Relaxed point defects in InSrBS4 (I222)

Each is one defect in a periodic cell, named by the atoms that it adds and removes. Nearby atoms may have rearranged, and its site needn't be the most stable one. Unless it was free, the lattice is the bulk crystal's, which may come from another functional.

One interstitial In atom (B8In9S32Sr8, charge +3), relaxed in r2SCAN:
57
Lattice="-7.3435 7.3164 -6.0029 7.3435 7.3164 -6.0029 -7.3435 -7.3164 -6.0029" pbc="T T T"
S -6.095 8.257 -16.164
B -7.347 7.248 -15.009
In -3.816 3.756 -14.944
S -6.259 6.075 -13.87
S -9.899 4.661 -13.363
S -4.79 9.841 -13.369
S -12.207 2.452 -13.126
S -2.604 4.689 -13.068
S -2.483 12.05 -13.124
S -4.963 2.546 -13.045
B -10.967 3.609 -12.149
B -3.726 10.892 -12.149
In -7.349 1.906 -12.008
In -7.347 7.257 -12.01
Sr -3.781 7.25 -12.02
B -3.723 3.613 -11.876
S -9.731 2.544 -10.975
S -2.606 9.812 -10.963
S -2.483 2.455 -10.898
S -4.789 4.667 -10.661
S -1.248 -1.073 -10.171
S -8.535 -1.173 -10.084
S -6.157 1.051 -10.081
S -8.435 6.077 -10.149
S -1.193 6.188 -10.136
S 1.2 8.316 -10.136
Sr 0.136 3.531 -9.388
Sr -0.139 10.971 -9.396
In -10.87 3.777 -9.08
In -3.817 10.73 -9.08
B -7.346 -0.062 -9.009
B -7.344 7.252 -9.012
B 0.002 7.252 -9.014
In -3.526 3.422 -8.943
Sr -7.483 -3.783 -8.631
Sr -7.204 3.655 -8.624
S -6.149 -1.126 -7.888
S -8.544 1 -7.886
S -1.098 1.106 -7.872
S 1.191 6.141 -7.94
S -1.188 8.364 -7.941
S -6.097 6.246 -7.849
S -4.738 2.498 -7.061
S -2.379 4.637 -7.042
In -7.345 -0.062 -6.01
Sr -3.567 -0.067 -6.015
In 0.002 5.289 -6.009
Sr -3.645 7.247 -6.008
In -7.344 7.26 -6.007
Sr 3.64 7.252 -6.005
B -3.617 3.574 -5.872
S -4.744 -2.628 -4.959
S 2.38 4.637 -4.974
S -4.859 4.729 -4.893
S -2.55 2.517 -4.658
S 1.092 1.109 -4.145
S -1.249 0.944 -1.851

One interstitial In atom (B8In9S32Sr8, charge +1), loosely relaxed in r2SCAN:
57
Lattice="-7.3435 7.3164 -6.0029 7.3435 7.3164 -6.0029 -7.3435 -7.3164 -6.0029" pbc="T T T"
S -6.147 8.365 -16.228
Sr -7.343 3.658 -14.962
In -3.718 3.696 -15.012
B -7.293 7.336 -15.015
S -6.127 6.23 -13.878
S -4.868 2.559 -13.156
S -9.82 4.752 -13.156
S -4.711 9.846 -13.156
S -2.433 12.08 -13.158
S -2.544 4.762 -13.145
Sr -11.032 0 -11.968
In -7.345 0.11 -12.015
B -10.977 3.659 -12.011
B -3.714 3.657 -12.011
In -7.346 7.213 -12.012
Sr -3.655 7.313 -11.967
B -3.573 10.973 -12.011
S -9.824 2.556 -10.869
S -2.547 2.551 -10.877
S -4.865 4.757 -10.866
S -2.433 9.866 -10.865
S -8.407 -1.17 -10.153
S -1.198 6.262 -10.227
S -1.184 -1.09 -10.078
S -6.129 1.085 -10.147
S 1.18 8.408 -10.077
Sr -0.003 3.659 -9.467
Sr -7.343 3.657 -9.063
B -7.292 -0.02 -9.009
In -3.713 3.623 -9.01
B -0.054 7.299 -9.017
In -3.631 10.935 -9.008
Sr -7.342 -3.658 -8.553
S -8.524 1.09 -7.944
S -1.063 1.173 -7.872
S 1.063 6.147 -7.875
S -6.165 6.222 -7.939
S -1.221 8.403 -7.88
S -6.148 -1.053 -7.795
S -4.911 2.55 -7.155
S -4.8 -4.767 -7.141
S -2.634 4.787 -7.149
Sr -3.678 -0.004 -6.055
Sr 3.677 7.318 -6.056
In -7.346 0.197 -6.011
B -3.771 3.656 -6.006
In 0.002 3.661 -6.012
In -7.345 7.116 -6.009
S -4.802 -2.553 -4.874
S -2.633 2.528 -4.864
S -4.914 4.764 -4.862
S 2.632 4.786 -4.866
S -1.215 -1.087 -4.145
S 1.061 1.169 -4.144
In -3.63 -3.617 -3.01
B -0.054 0.016 -3.002
S -1.201 1.05 -1.793

One interstitial In atom (B8In9S32Sr8, charge +2, atomic moments summing to 0.7 μB), loosely relaxed in r2SCAN:
57
Lattice="-7.3435 7.3164 -6.0029 7.3435 7.3164 -6.0029 -7.3435 -7.3164 -6.0029" pbc="T T T"
S -6.115 8.374 -16.238
Sr -7.344 3.659 -14.967
In -3.682 3.713 -15.009
B -7.255 7.373 -15.01
S -6.104 6.245 -13.882
S -4.86 2.564 -13.172
S -9.828 4.75 -13.169
S -2.543 4.778 -13.123
S -2.479 12.072 -13.15
Sr -11.018 -0.011 -11.982
In -7.346 0.17 -12.013
B -10.974 3.656 -12.011
B -3.716 3.657 -12.011
In -7.342 7.155 -12.012
Sr -3.671 7.324 -11.984
B -3.631 10.973 -12.013
S -2.546 2.534 -10.897
S -9.831 2.563 -10.851
S -4.862 4.751 -10.852
S -2.48 9.875 -10.874
S -8.346 -1.241 -10.179
S -1.228 6.257 -10.238
S -6.102 1.07 -10.141
S -1.172 -1.051 -10.047
S 1.169 8.365 -10.045
Sr -0.002 3.656 -9.598
Sr -7.345 3.657 -9.055
B -7.254 -0.059 -9.015
In -3.684 3.605 -9.014
B -0.091 7.257 -9.007
In -3.661 10.921 -9.005
Sr -7.344 -3.661 -8.425
S -8.514 1.048 -7.975
S -6.178 6.265 -7.972
S -1.244 8.386 -7.882
S -6.116 -1.059 -7.785
S -1.003 1.24 -7.845
S 1.001 6.076 -7.843
S -4.801 -4.781 -7.123
S -4.865 2.557 -7.146
S 2.528 2.566 -7.144
S -2.529 4.749 -7.141
Sr -3.673 0.008 -6.04
In -7.344 0.19 -6.009
B -3.714 3.656 -6.008
In 0.002 3.666 -6.011
In -7.347 7.13 -6.008
Sr 3.674 7.305 -6.041
S -4.803 -2.537 -4.898
S -2.529 2.565 -4.875
S 2.529 4.749 -4.877
S -4.866 4.756 -4.872
S 1.001 1.241 -4.172
S -1.242 -1.072 -4.139
In -3.663 -3.602 -3.013
B -0.092 0.057 -3.011
S -1.231 1.057 -1.782

S in place of one Sr atom (B8In8S33Sr7, charge -2), loosely relaxed in r2SCAN:
56
Lattice="-7.3435 7.3164 -6.0029 7.3435 7.3164 -6.0029 -7.3435 -7.3164 -6.0029" pbc="T T T"
S -8.173 6.363 -16.321
Sr -7.282 3.814 -14.93
S -6.103 6.425 -13.916
S -4.773 2.44 -13.166
S -12.179 2.488 -13.176
S -9.822 4.657 -13.158
S -2.473 4.661 -13.162
Sr -3.625 7.319 -12.105
In -7.647 0.026 -12.001
In -13.809 0.068 -11.994
B -11.038 3.59 -12.004
B -3.709 3.63 -12.007
Sr -3.394 -0.03 -11.913
S -4.979 4.808 -11.106
S -2.386 9.917 -10.988
S -11.666 -0.744 -10.892
S -9.992 2.428 -10.849
S -2.723 2.668 -10.666
S -6.287 1.105 -10.204
S -1.204 6.396 -10.213
S -8.344 -1.295 -10.081
S -6.095 8.308 -10.099
S 1.22 8.502 -10.14
S 0.936 1.635 -9.996
Sr -7.742 3.587 -9.166
In 3.259 3.278 -9.072
B -7.299 -0.069 -9.028
B 0.02 0.224 -9.03
In -4.077 4.076 -8.971
B -7.302 7.178 -8.997
B -0.018 7.446 -8.998
In -3.55 10.711 -9.009
Sr -7.157 -3.727 -8.872
Sr -0.402 3.87 -8.889
S -6.279 5.857 -8.013
S -8.554 1.007 -7.9
S -1.145 8.586 -7.921
S -6.102 -1.054 -7.812
S -1.271 1.085 -7.831
S 1.022 6.29 -7.835
S 4.611 4.704 -7.36
S -4.787 2.495 -7.17
S -2.607 4.82 -7.16
S 2.366 2.556 -6.934
Sr -3.615 -0.078 -6.079
B -3.576 3.571 -6.114
In -7.268 0.146 -6.018
In 0.039 0.075 -6.011
B 3.665 3.694 -6.016
S -4.833 -2.562 -4.915
S -2.413 2.511 -4.947
S -4.806 4.612 -4.873
S 2.666 4.794 -4.74
S -1.232 -1.028 -4.204
In -3.526 3.438 -2.992
S -0.865 0.979 -1.687

S in place of one Sr atom (B8In8S33Sr7, charge -1, atomic moments summing to 0.7 μB), relaxed in r2SCAN:
56
Lattice="-7.3435 7.3164 -6.0029 7.3435 7.3164 -6.0029 -7.3435 -7.3164 -6.0029" pbc="T T T"
S -8.365 6.239 -16.3
Sr -7.357 3.732 -14.923
S -6.228 6.292 -13.872
S -9.863 4.68 -13.183
S -2.556 4.699 -13.235
S -2.555 12.073 -13.174
S -12.196 2.478 -13.136
S -4.882 2.504 -13.103
Sr -3.705 7.314 -12.173
In -14.351 0.13 -12.067
In -7.641 0.056 -12.01
B -11.038 3.585 -12.005
B -3.697 3.653 -12.021
Sr -3.654 -0.037 -11.903
S -4.872 4.794 -10.934
S -2.497 9.83 -10.939
S -9.903 2.509 -10.836
S -2.559 2.597 -10.839
S -11.322 -0.708 -10.59
S -6.241 1.096 -10.207
S -1.124 6.277 -10.17
S 1.221 8.486 -10.162
S -8.37 -1.237 -10.079
S 1.033 1.302 -10.064
B -0.064 0.061 -9.052
Sr -7.459 3.654 -9.11
B -7.294 -0.027 -9.01
In 3.615 3.64 -9.027
In -3.734 3.79 -9.028
B 0.025 7.407 -8.996
In -3.653 10.758 -9.001
Sr -0.069 3.764 -8.872
Sr -7.212 -3.684 -8.838
S -6.283 6.148 -7.976
S -1.165 8.517 -7.953
S -8.506 1.074 -7.886
S -1.301 1.077 -7.909
S -6.11 -1.05 -7.824
S 1.109 6.312 -7.796
S -2.476 4.798 -7.202
S -4.812 2.615 -7.148
S 2.448 2.587 -7.141
Sr -3.693 -0.061 -6.091
B -3.523 3.646 -6.126
In -7.317 0.074 -6.002
In -0.079 0.068 -6.037
B 3.656 3.659 -6.008
S -2.424 2.519 -4.976
S -4.863 -2.575 -4.895
S -4.659 4.738 -4.801
S 2.554 4.724 -4.793
S -1.267 -1.066 -4.206
S 1.099 1.102 -4.176
B -0.081 -0.024 -3.039
In -3.558 3.26 -2.968
S -1.168 1.09 -1.835

S in place of one B atom (B7In8S33Sr8, charge +3), relaxed in r2SCAN:
56
Lattice="-7.3435 7.3164 -6.0029 7.3435 7.3164 -6.0029 -7.3435 -7.3164 -6.0029" pbc="T T T"
S -8.496 6.13 -16.25
S -7.335 7.313 -15.005
In -3.628 10.99 -14.84
S -6.193 6.132 -13.73
S -4.819 2.592 -13.317
S -2.54 4.804 -13.296
S -9.854 4.715 -13.017
S -2.471 12.109 -12.949
B -3.675 3.696 -12.176
In -7.344 0.011 -11.985
Sr -3.533 7.383 -11.914
B -11.021 3.618 -11.836
S -4.877 4.797 -11.073
S -2.511 2.6 -10.985
S -9.89 2.512 -10.709
S -2.519 9.91 -10.698
S -8.516 -1.095 -10.156
S -6.166 1.097 -10.152
S 1.186 1.186 -10.241
S -1.185 6.256 -10.166
S 1.183 8.386 -10.157
S -6.142 8.442 -10.089
In -3.728 3.679 -9.173
Sr -7.342 -3.58 -8.994
B -7.344 0.002 -9.005
Sr -7.343 3.586 -9.011
Sr 0.001 3.853 -9.011
B -0.003 7.318 -9.004
Sr 0.002 10.783 -8.996
In -3.723 -3.67 -8.835
S -6.169 -1.091 -7.853
S -8.523 1.097 -7.859
S -6.16 6.193 -7.897
S -1.181 1.186 -7.78
S 1.179 6.252 -7.846
S -1.188 8.384 -7.849
S -4.796 2.511 -7.299
S -2.516 4.722 -7.309
S 2.504 2.597 -7.019
S -4.875 -4.799 -6.943
B -3.667 3.619 -6.173
Sr -3.525 7.249 -6.099
Sr 3.529 7.38 -6.102
In -7.343 0.015 -6.024
Sr -3.821 -0.068 -5.899
In -0.018 0.067 -5.834
B 3.675 3.696 -5.833
S -2.471 2.519 -5.059
S -4.836 4.718 -4.99
S -4.829 -2.592 -4.698
S 2.546 4.805 -4.709
S -1.181 -1.113 -4.113
In -3.618 3.656 -3.17
B 0 0 -2.997
S -1.197 1.12 -1.899
In 0.012 0.028 -0.161

S in place of one B atom (B7In8S33Sr8, charge +1), loosely relaxed in r2SCAN:
56
Lattice="-7.3435 7.3164 -6.0029 7.3435 7.3164 -6.0029 -7.3435 -7.3164 -6.0029" pbc="T T T"
S -8.627 6.014 -16.438
S -6.039 8.563 -16.403
S -7.334 7.322 -15.015
In -3.652 10.958 -14.987
S -6.059 6.069 -13.625
S -4.828 2.571 -13.184
S -9.849 4.781 -13.129
S -2.492 4.764 -13.144
S -2.511 12.067 -13.121
In -7.339 0.016 -11.994
B -11.006 3.663 -11.981
B -3.662 3.656 -12.027
Sr -3.606 7.331 -11.91
S -2.508 2.537 -10.875
S -9.839 2.557 -10.858
S -4.834 4.753 -10.889
S -2.52 9.883 -10.822
S -8.51 -1.094 -10.15
S -6.169 1.102 -10.14
S -1.164 6.221 -10.147
S -6.155 8.434 -10.119
S 1.169 8.407 -10.147
In -10.999 -3.615 -9.02
Sr -7.344 -3.634 -9.008
In -3.695 -3.623 -8.98
B -7.343 0.001 -9.002
Sr -7.344 3.635 -9.004
In -3.695 3.633 -9.023
Sr -0.003 3.731 -8.983
B -7.338 7.316 -9.01
B 0.001 7.315 -9.003
Sr 0.002 10.893 -9.014
S -6.175 -1.099 -7.861
S -8.513 1.1 -7.861
S -6.152 6.2 -7.901
S 1.166 6.226 -7.854
S -1.168 8.411 -7.862
S -1.327 1.316 -7.555
S -2.519 4.754 -7.178
S -4.83 -4.75 -7.121
S 2.51 2.538 -7.133
S -4.858 2.566 -7.142
In -7.337 7.302 -6.107
Sr -3.605 7.307 -6.097
Sr 3.608 7.331 -6.088
In -7.345 0.002 -6.013
B -3.686 3.669 -6.022
B 3.661 3.654 -5.977
Sr -3.734 -0.006 -5.915
In -0.017 0.033 -5.914
S -2.521 2.576 -4.872
S -4.84 4.789 -4.873
S 2.491 4.76 -4.859
S -4.833 -2.567 -4.826
S -1.175 -1.115 -4.12
S -1.176 1.113 -1.889

S in place of one B atom (B7In8S33Sr8, charge +2, atomic moments summing to 0.7 μB), loosely relaxed in r2SCAN:
56
Lattice="-7.3435 7.3164 -6.0029 7.3435 7.3164 -6.0029 -7.3435 -7.3164 -6.0029" pbc="T T T"
S -8.335 6.053 -16.483
S -6.036 8.446 -16.278
S -7.328 7.284 -15.132
S -6.212 6.129 -13.832
S -4.763 2.584 -13.278
S -9.846 4.753 -13.07
S -2.463 4.793 -13.134
S -2.461 12.078 -13.035
B -3.642 3.65 -12.07
In -7.32 0.003 -11.976
In -0.028 7.244 -12.008
B -11.023 3.64 -11.917
B -3.651 10.979 -11.919
Sr -3.596 7.343 -11.819
S -4.853 4.726 -10.964
S -2.493 2.523 -10.892
S -9.879 2.536 -10.783
S -2.493 9.894 -10.758
S -8.513 -1.106 -10.152
S -8.488 6.16 -10.155
S 1.176 8.338 -10.156
S -6.15 8.413 -10.184
S -6.168 1.09 -10.129
S -1.166 6.179 -10.116
In -3.752 3.584 -9.08
B -7.321 7.293 -9.076
In -10.938 -3.477 -9.049
B -7.345 -0.011 -8.988
Sr -7.36 3.603 -8.979
B 0.01 7.275 -8.991
Sr 0.035 10.786 -9.036
In -3.675 -3.623 -8.917
In 3.698 3.692 -8.921
Sr -0.043 3.713 -8.834
S -6.169 -1.115 -7.856
S -6.13 6.216 -7.937
S -8.52 1.065 -7.838
S 1.184 6.206 -7.827
S -1.156 8.377 -7.846
S -2.598 4.776 -7.26
S -1.542 1.534 -7.232
S -4.934 2.598 -7.179
S -4.848 -4.776 -7.074
S 2.542 2.552 -7.089
B -3.744 3.697 -6.097
Sr -3.548 7.305 -6.113
Sr 3.601 7.342 -6.109
In -0.099 0.073 -5.96
Sr -3.81 -0.03 -5.926
S -2.569 2.597 -4.97
S -4.851 4.794 -4.899
S -4.865 -2.608 -4.776
S 2.545 4.779 -4.798
Sr 0.047 3.698 -3.05
S -1.204 1.122 -1.997
In 0.111 0.198 -0.246

S in place of one In atom (B8In7S33Sr8, charge +1), loosely relaxed in r2SCAN:
56
Lattice="-7.3435 7.3164 -6.0029 7.3435 7.3164 -6.0029 -7.3435 -7.3164 -6.0029" pbc="T T T"
S -6.225 6.269 -13.876
S -4.775 2.535 -13.226
S -2.454 4.74 -13.161
S -9.866 4.759 -13.157
S -2.548 12.085 -13.132
In -7.361 0.013 -12.014
Sr -3.728 0.009 -11.98
B -3.654 3.638 -12.047
Sr -3.652 7.319 -12.033
In -0.027 7.364 -12.016
S -4.858 4.752 -10.968
S -9.899 2.561 -10.852
S -2.531 2.561 -10.857
S -2.498 9.88 -10.871
S -0.997 -0.903 -10.384
S -8.527 -1.098 -10.161
S -6.188 1.098 -10.157
S -1.195 6.255 -10.162
S 1.15 8.434 -10.151
S 1.122 1.21 -10.129
S -6.196 8.406 -10.06
Sr -7.4 3.615 -9.084
Sr -7.332 -3.601 -9.008
In -11.013 -3.545 -9.045
B -7.365 0.005 -9.014
B 0.024 0.097 -8.994
In -3.74 3.724 -9.041
Sr -0.089 3.741 -8.983
In 3.626 3.676 -8.985
B -0.022 7.337 -9.013
In -3.684 10.874 -8.98
Sr 0.021 10.954 -8.995
B -7.199 7.161 -8.946
S -6.029 6.003 -8.014
S -6.199 -1.078 -7.859
S -8.54 1.107 -7.884
S -1.217 1.081 -7.897
S 1.143 6.237 -7.871
S -1.189 8.44 -7.866
S -4.829 2.551 -7.169
S -2.514 4.751 -7.165
S -4.887 -4.761 -7.105
S 2.458 2.563 -7.122
Sr -3.675 7.306 -6.066
B -3.7 -3.645 -5.989
Sr -3.734 0.01 -6.007
In -0.052 0.036 -5.96
B -3.68 3.652 -6.031
B 3.652 3.662 -5.989
S -7.048 7.204 -5.924
S -4.854 -2.537 -4.855
S -2.513 2.565 -4.861
S -4.866 4.779 -4.904
S 2.518 4.755 -4.813
S -1.207 -1.037 -4.029
S -0.841 0.782 -1.437

S in place of one In atom (B8In7S33Sr8, charge +2, atomic moments summing to 0.7 μB), loosely relaxed in r2SCAN:
56
Lattice="-7.3435 7.3164 -6.0029 7.3435 7.3164 -6.0029 -7.3435 -7.3164 -6.0029" pbc="T T T"
S -7.161 7.194 -17.828
S -6.251 6.286 -13.889
S -4.77 2.576 -13.229
S -2.456 4.762 -13.16
S -9.868 4.76 -13.135
S -2.526 12.098 -13.118
B -3.627 3.648 -12.061
In -7.369 0.021 -12.008
Sr -3.795 0.016 -12.012
Sr -3.645 7.329 -12.009
In -0.033 7.364 -12.011
S -2.497 2.552 -10.897
S -4.86 4.732 -10.927
S -2.5 9.89 -10.86
S -9.913 2.555 -10.831
S -1.108 -0.909 -10.344
S 1.053 1.078 -10.297
S -8.538 -1.084 -10.164
S -6.187 1.09 -10.155
S -1.203 6.267 -10.153
S 1.152 8.429 -10.151
S -6.189 8.426 -10.068
In -11.005 -3.504 -9.054
Sr -7.385 3.59 -9.097
In -3.719 3.6 -9.051
Sr -7.333 -3.564 -9.036
B -7.371 0.007 -9.006
B -0.039 0.068 -8.974
In 3.645 3.703 -8.971
Sr -0.063 3.784 -8.971
B -0.022 7.347 -9.01
In -3.677 10.893 -8.968
Sr 0.024 10.926 -8.984
B -7.145 7.171 -8.946
S -5.837 6.063 -8.15
S -6.208 -1.075 -7.85
S -8.552 1.102 -7.877
S -1.191 1.116 -7.883
S 1.148 6.256 -7.86
S -1.186 8.443 -7.858
S -4.85 2.537 -7.161
S -2.515 4.71 -7.201
S -4.884 -4.763 -7.109
S 2.465 2.574 -7.131
Sr -3.596 7.298 -6.104
B -3.709 -3.657 -5.973
Sr -3.769 0.001 -5.977
In -0.057 0.041 -5.952
B -3.682 3.64 -6.039
B 3.661 3.673 -5.978
S -4.861 4.782 -4.927
S -4.872 -2.559 -4.838
S -2.526 2.566 -4.848
S 2.523 4.757 -4.805
S -1.177 -1.008 -4.002
S -0.825 0.752 -1.405

Sr in place of one S atom (B8In8S31Sr9, charge +2), relaxed in r2SCAN:
56
Lattice="-7.3435 7.3164 -6.0029 7.3435 7.3164 -6.0029 -7.3435 -7.3164 -6.0029" pbc="T T T"
S -6.475 6.231 -13.968
S -2.789 5.009 -13.168
S -4.743 9.664 -13.242
S -2.518 11.996 -13.231
S -4.951 2.648 -13.14
S -9.925 4.689 -12.97
B -3.659 10.897 -12.079
In -7.326 0.202 -12.049
B -3.825 3.791 -12.003
Sr -3.691 7.347 -11.287
S -2.534 2.667 -10.981
S -10.23 2.279 -10.934
S -2.509 9.962 -10.816
S -4.95 4.752 -10.739
S 1.176 8.334 -10.258
S -1.357 -1.133 -10.223
S -8.431 -1.049 -10.221
S -6.157 1.19 -10.146
S -1.162 6.176 -10.11
S -6.236 8.38 -10.093
Sr 0.073 10.975 -9.386
In -3.607 -3.21 -9.082
Sr -11.063 -0.047 -9.115
B -7.284 0.04 -9.048
In -3.738 3.408 -9.012
B 0.038 7.313 -9.038
Sr -0.063 3.613 -8.943
B -0.662 -0.386 -8.762
Sr -7.317 3.767 -8.839
S -1.101 8.51 -7.98
S -6.137 -1.09 -7.928
S -8.479 1.097 -7.879
S -1.439 0.992 -7.81
S 1.146 6.24 -7.846
S -6.435 6.329 -7.649
S -4.924 -4.677 -7.444
S -2.458 4.662 -7.269
S -4.891 2.616 -7.023
Sr -3.73 7.285 -6.967
Sr 3.771 7.354 -6.156
B -3.894 -3.783 -6.081
In -7.396 -0.171 -6.055
B -3.604 3.712 -6.007
Sr -3.774 -0.05 -5.878
In -0.096 0.011 -5.914
In -6.952 -6.37 -5.737
S 2.457 4.733 -5.065
S -5.079 -2.711 -4.917
S -2.447 2.574 -4.913
S -4.635 4.889 -4.809
S -1.297 -1.051 -4.055
Sr 0.058 3.692 -3.183
In -3.715 -3.536 -3.096
In -3.579 3.416 -2.967
B -0.137 0.063 -2.855
S -1.222 1.294 -1.819

Sr in place of one S atom (B8In8S31Sr9, charge +4), relaxed in r2SCAN:
56
Lattice="-7.3435 7.3164 -6.0029 7.3435 7.3164 -6.0029 -7.3435 -7.3164 -6.0029" pbc="T T T"
Sr -7.483 3.657 -14.803
S -6.33 6.422 -13.975
S -2.735 4.985 -13.225
S -4.96 2.699 -13.142
S -4.611 9.727 -13.146
S -2.425 12.037 -13.09
S -9.897 4.744 -12.98
In -0.324 13.48 -12.266
B -3.767 3.806 -12.037
B -3.596 10.941 -11.905
Sr -3.615 7.396 -11.263
S -2.512 2.683 -11.007
S -10.139 2.38 -10.833
S -4.883 4.788 -10.803
S -2.483 10.009 -10.638
S -6.047 1.022 -10.23
S -1.078 6.34 -10.184
S -1.396 -1.04 -10.084
S 1.204 8.555 -10.093
S -8.343 -1.181 -10.048
Sr -7.426 3.582 -9.659
Sr -10.853 0.008 -9.051
Sr -0.127 3.786 -9.108
In 3.535 10.892 -9.067
B -7.173 0.006 -8.997
In -3.777 3.408 -9.036
In 3.639 3.848 -8.979
B -7.374 7.266 -8.996
B 0.081 7.383 -8.996
In -3.821 -3.287 -8.946
B -0.498 -0.206 -8.725
Sr -7.488 -3.661 -8.599
S -6.196 5.941 -8.128
S -8.342 1.226 -7.962
S -1.359 1.151 -7.871
S 1.239 6.217 -7.922
S -6.086 -1.036 -7.763
S -1.082 8.392 -7.781
S -2.443 4.702 -7.32
S -4.953 -4.668 -7.208
S -4.856 2.654 -7.006
Sr -3.724 7.296 -6.964
Sr 3.613 7.429 -6.14
B -3.823 -3.703 -5.979
In -7.276 0.229 -6.009
In 0.022 0.371 -5.955
B -3.588 3.785 -6.049
In 0.04 7.121 -5.994
Sr -3.727 0.066 -5.826
S 2.471 4.763 -4.992
S -2.454 2.705 -4.852
S -4.679 5.071 -4.905
S -4.968 -2.598 -4.826
S -1.204 -0.963 -4.274
S 1.151 1.184 -3.979
S -1.029 0.87 -1.609

Sr in place of one S atom (B8In8S31Sr9, charge +3, atomic moments summing to 0.6 μB), relaxed in r2SCAN:
56
Lattice="-7.3435 7.3164 -6.0029 7.3435 7.3164 -6.0029 -7.3435 -7.3164 -6.0029" pbc="T T T"
S -6.443 6.257 -13.999
S -2.758 4.983 -13.174
S -4.736 9.671 -13.219
S -2.506 12.009 -13.189
S -4.961 2.659 -13.125
S -9.981 4.661 -12.991
B -3.662 10.908 -12.05
In -7.318 0.281 -12.033
B -3.799 3.776 -12.001
In -0.038 7.133 -12.034
Sr -3.673 7.33 -11.271
S -2.504 2.645 -10.99
S -10.257 2.27 -10.907
S -2.521 9.964 -10.785
S -4.92 4.738 -10.732
S -1.167 -0.951 -10.376
S 1.178 8.363 -10.251
S -8.419 -1.025 -10.234
S -6.123 1.183 -10.113
S -1.151 6.196 -10.072
Sr 0.044 10.998 -9.416
Sr -10.983 -0.051 -9.066
In -3.734 -3.358 -9.03
B -7.273 0.035 -9.031
In -3.712 3.379 -9.016
B 0.047 7.353 -9.021
In 3.686 10.766 -8.987
Sr -7.308 3.717 -8.859
B -0.577 -0.3 -8.802
Sr -0.036 3.706 -8.805
S -1.093 8.558 -7.97
S -6.141 -1.109 -7.915
S -8.458 1.097 -7.855
S -1.428 1.01 -7.845
S 1.162 6.298 -7.816
S -6.374 6.316 -7.742
S -5.028 -4.73 -7.33
S -2.457 4.65 -7.256
S -4.885 2.609 -7.026
Sr -3.654 7.284 -6.942
Sr 3.687 7.351 -6.133
In -7.13 -6.615 -5.974
B -3.936 -3.795 -6.031
In -0.08 0.035 -5.959
B -3.612 3.708 -6.006
Sr -3.782 -0.059 -5.87
S 2.45 4.731 -5.028
S -5.087 -2.71 -4.864
S -2.472 2.574 -4.889
S -4.652 4.919 -4.832
S -1.251 -1.099 -4.124
S 1.086 1.098 -4.125
Sr -0.027 3.719 -3.165
In -3.698 -3.529 -3.055
B -0.127 0.036 -2.953
S -1.285 1.211 -1.903

Sr in place of one S atom (B8In8S31Sr9, charge +1, atomic moments summing to 0.6 μB), relaxed in r2SCAN:
56
Lattice="-7.3435 7.3164 -6.0029 7.3435 7.3164 -6.0029 -7.3435 -7.3164 -6.0029" pbc="T T T"
S -6.286 6.343 -14.287
S -2.727 4.969 -13.195
S -4.926 2.667 -13.048
S -9.835 4.78 -12.982
S -2.5 11.969 -13.024
In -7.389 0.144 -12
B -3.748 3.812 -11.968
In -0.161 7.195 -12.011
B -3.759 10.869 -12.021
Sr -3.994 7.374 -11.912
In -7.428 6.928 -11.843
S -2.463 2.685 -10.955
S -9.996 2.532 -10.792
S -4.838 4.8 -10.663
S -2.704 9.799 -10.749
S 1.126 8.37 -10.252
S -8.414 -1.142 -10.178
S -1.452 -1.144 -10.172
S -6.181 1.125 -10.103
S -1.264 6.249 -10.04
S -6.218 8.276 -9.957
Sr -11.095 0.047 -9.611
Sr 0.06 11.031 -9.371
In -3.599 -3.143 -9.055
B -7.32 -0.021 -9.002
In -3.673 3.31 -8.966
B 0.006 7.376 -9.001
In 3.713 10.726 -8.957
Sr -7.361 3.716 -8.871
Sr -0.05 3.651 -8.863
B -0.588 -0.304 -8.825
Sr -3.797 7.274 -8.31
S -8.578 1.054 -7.894
S -1.069 8.583 -7.901
S -6.205 -1.112 -7.826
S -1.337 1.016 -7.798
S 1.13 6.283 -7.838
S -6.448 6.211 -7.542
S -4.753 -4.685 -7.318
S 2.501 2.506 -7.318
S -2.543 4.711 -7.218
S -4.903 2.565 -7.029
Sr 3.779 7.366 -6.087
B -3.739 -3.701 -6.002
B -3.639 3.677 -5.975
Sr -3.75 -0.007 -5.893
In -6.752 -6.455 -5.702
S 2.381 4.721 -4.996
S -5.007 -2.631 -4.904
S -2.444 2.551 -4.888
S -4.707 4.765 -4.782
S -1.443 -1.063 -3.802
Sr 0.102 3.593 -3.074
In -3.632 -3.299 -3.031
B -0.151 -0.009 -2.726
S -1.15 1.266 -1.661

Sr in place of one In atom (B8In7S32Sr9, charge -1), relaxed in r2SCAN:
56
Lattice="-7.3435 7.3164 -6.0029 7.3435 7.3164 -6.0029 -7.3435 -7.3164 -6.0029" pbc="T T T"
S -6.074 8.464 -15.882
Sr -7.36 3.695 -14.96
In -3.67 10.957 -14.96
B -7.338 7.32 -14.937
S -6.16 6.177 -13.786
S -4.811 2.526 -13.199
S -2.495 4.744 -13.204
S -9.89 4.714 -13.078
S -2.472 12.099 -13.114
B -3.637 3.626 -12.063
In -7.344 0.011 -12.007
Sr -3.693 7.316 -12.007
S -2.473 2.532 -10.902
S -4.794 4.714 -10.936
S -9.876 2.524 -10.816
S -2.497 9.89 -10.807
S -8.505 -1.095 -10.156
S -6.178 1.1 -10.151
S -1.152 6.212 -10.154
S -6.157 8.461 -10.216
S 1.157 8.426 -10.148
S -1.253 -1.141 -9.886
Sr -7.327 3.694 -9.052
In -3.668 3.675 -9.054
In -3.675 -3.64 -8.957
B -7.343 0.002 -9.003
Sr 0.019 3.628 -8.959
B 0 7.319 -9.008
S -6.089 6.173 -8.121
S -6.189 -1.106 -7.859
S -8.5 1.108 -7.861
S 1.161 6.222 -7.855
S -1.167 8.415 -7.861
S -1.179 1.147 -7.79
S -4.844 2.572 -7.203
S -2.532 4.793 -7.194
S -4.871 -4.781 -7.109
S 2.548 2.603 -7.072
B -3.705 3.691 -6.06
Sr -7.344 -7.295 -6.004
In -7.34 0.009 -6.004
Sr -3.643 0 -6.004
In 0.006 0.015 -6.003
Sr -3.662 7.315 -6.003
Sr 3.659 7.316 -6.013
B -3.705 -3.689 -5.948
B 3.706 3.692 -5.948
S -2.547 2.603 -4.934
S -4.871 4.782 -4.898
S -4.845 -2.571 -4.805
S 2.533 4.795 -4.814
S -1.177 -1.142 -4.228
B -0.002 0 -3.073
In -3.673 3.645 -3.051
Sr -0.019 3.626 -3.049
S -1.269 1.144 -2.131
